Relaxed crystal structures

LiLa2FeO6 (R-3), relaxed in HSE06:
{"group": "R-3", "cell": {"a": 5.447, "c": 13.052}, "sites": [["La", "6c", 0, 0, 0.2501], ["Fe", "3a", 0, 0, 0], ["Li", "3b", 0, 0, 0.5], ["O", "18f", 0.1048, 0.3131, 0.0801]]}

LiLa2RuO6 (P21/c), relaxed in HSE06:
{"group": "P2_1/n", "cell": {"a": 5.519, "b": 5.719, "c": 7.818, "beta": 90.24}, "sites": [["La", "4e", 0.9887, 0.057, 0.2512], ["Ru", "2c", 0, 0.5, 0], ["Li", "2b", 0.5, 0, 0], ["O", "4e", 0.0854, 0.4748, 0.2398], ["O", "4e", 0.7158, 0.3103, 0.0429], ["O", "4e", 0.1871, 0.2191, 0.9529]]}

Ba2LaRuO6 (R-3), relaxed in HSE06:
{"group": "R-3", "cell": {"a": 6.06, "c": 14.637}, "sites": [["Ba", "6c", 0, 0, 0.2479], ["Ru", "3a", 0, 0, 0], ["La", "3b", 0, 0, 0.5], ["O", "18f", 0.1046, 0.2989, 0.0765]]}

La2CuAlO6 (R-3), relaxed in HSE06:
{"group": "R-3", "cell": {"a": 5.437, "c": 13.122}, "sites": [["La", "6c", 0, 0, 0.2499], ["Cu", "3a", 0, 0, 0], ["Al", "3b", 0, 0, 0.5], ["O", "18f", 0.1174, 0.3396, 0.0847]]}

Ba2LaOsO6 (R-3), relaxed in HSE06:
{"group": "R-3", "cell": {"a": 6.082, "c": 14.686}, "sites": [["Ba", "6c", 0, 0, 0.2478], ["Os", "3a", 0, 0, 0], ["La", "3b", 0, 0, 0.5], ["O", "18f", 0.1043, 0.2999, 0.0768]]}

LiLa2OsO6 (C2/m), relaxed in HSE06:
{"group": "C2/m", "cell": {"a": 9.707, "b": 5.503, "c": 5.612, "beta": 125.21}, "sites": [["Li", "2a", 0, 0, 0], ["La", "4i", 0.2511, 0, 0.7392], ["Os", "2d", 0, 0.5, 0.5], ["O", "4i", 0.2627, 0, 0.1715], ["O", "8j", 0.0512, 0.2554, 0.311]]}

Ba2LaIrO6 (C2/m), relaxed in HSE06:
{"group": "I2/m", "cell": {"a": 6.106, "b": 6.05, "c": 8.457, "beta": 89.48}, "sites": [["Ba", "4i", 0.507, 0, 0.253], ["Ir", "2a", 0, 0, 0], ["La", "2c", 0, 0, 0.5], ["O", "4i", 0.0532, 0, 0.2214], ["O", "8j", 0.2281, 0.2318, 0.9707]]}

Ra2LaReO6 (Fm-3m), relaxed in HSE06:
{"group": "Fm-3m", "cell": {"a": 8.663}, "sites": [["Ra", "8c", 0.25, 0.25, 0.25], ["La", "4a", 0, 0, 0], ["Re", "4b", 0.5, 0.5, 0.5], ["O", "24e", 0.2732, 0, 0]]}

Ra2LaOsO6 (Fm-3m), relaxed in HSE06:
{"group": "Fm-3m", "cell": {"a": 8.644}, "sites": [["Ra", "8c", 0.25, 0.25, 0.25], ["Os", "4a", 0, 0, 0], ["La", "4b", 0.5, 0.5, 0.5], ["O", "24e", 0.227, 0, 0]]}

Ra2LaOsO6 (Fm-3m), relaxed in PBE0:
{"group": "Fm-3m", "cell": {"a": 8.645}, "sites": [["Ra", "8c", 0.25, 0.25, 0.25], ["Os", "4a", 0, 0, 0], ["La", "4b", 0.5, 0.5, 0.5], ["O", "24e", 0.227, 0, 0]]}

Ra2LaReO6 (Ima2), relaxed in HSE06:
{"group": "Ima2", "cell": {"a": 20.445, "b": 6.183, "c": 10.97}, "sites": [["Ra", "4a", 0, 0, 0], ["Ra", "4b", 0.25, 0.0082, 0.3124], ["Ra", "8c", 0.143, 0.0048, 0.6532], ["La", "8c", 0.1728, 0.0004, 0.9831], ["Re", "8c", 0.0602, 0.5093, 0.8167], ["O", "4a", 0, 0, 0.4621], ["O", "4b", 0.25, 0.0178, 0.8196], ["O", "4b", 0.25, 0.2304, 0.0705], ["O", "4b", 0.25, 0.7397, 0.0453], ["O", "8c", 0.0098, 0.2055, 0.2304], ["O", "8c", 0.1024, 0.7327, 0.3689], ["O", "8c", 0.1179, 0.1828, 0.399], ["O", "8c", 0.1176, 0.5219, 0.67]]}
